Relaxed crystal structures

Be2Sn2As3P (C2), relaxed in HSE06:
{"group": "C2", "cell": {"a": 12.448, "b": 5.547, "c": 5.548, "beta": 116.29}, "sites": [["Be", "4c", 0.1213, 0, 0.3804], ["Sn", "4c", 0.1241, 0.4874, 0.87], ["As", "2a", 0, 0.7953, 0], ["As", "4c", 0.2498, 0.7437, 0.6949], ["P", "2b", 0, 0.1957, 0.5]]}

Be2Sn2AsP3 (C2), relaxed in HSE06:
{"group": "C2", "cell": {"a": 12.207, "b": 5.445, "c": 5.441, "beta": 116.3}, "sites": [["Be", "4c", 0.1285, 0, 0.3874], ["Sn", "4c", 0.1259, 0.5119, 0.872], ["As", "2a", 0, 0.1998, 0], ["P", "2b", 0, 0.808, 0.5], ["P", "4c", 0.2499, 0.2562, 0.7007]]}

Rb2ZnSnTe4 (I-42m), relaxed in HSE06:
{"group": "I-42m", "cell": {"a": 8.963, "c": 7.263}, "sites": [["Rb", "4c", 0, 0.5, 0], ["Zn", "2a", 0, 0, 0], ["Sn", "2b", 0, 0, 0.5], ["Te", "8i", 0.1625, 0.1625, 0.2464]]}

Tb2SnTe (I41/amd), relaxed in HSE06:
{"group": "I4_1/amd", "origin": 2, "cell": {"a": 6.198, "c": 12.464}, "sites": [["Tb", "8e", 0, 0.25, 0.1205], ["Sn", "4a", 0, 0.75, 0.125], ["Te", "4b", 0, 0.25, 0.375]]}

Tb2SnTe (R-3m), relaxed in HSE06:
{"group": "R-3m", "cell": {"a": 4.395, "c": 21.66}, "sites": [["Sn", "3a", 0, 0, 0], ["Te", "3b", 0, 0, 0.5], ["Tb", "6c", 0, 0, 0.2549]]}

Rb2ZnSnTe4 (I-4), relaxed in HSE06:
{"group": "I-4", "cell": {"a": 8.241, "c": 9.525}, "sites": [["Zn", "2a", 0, 0, 0], ["Sn", "2c", 0, 0.5, 0.25], ["Rb", "2b", 0, 0, 0.5], ["Rb", "2d", 0, 0.5, 0.75], ["Te", "8g", 0.1564, 0.2555, 0.1047]]}
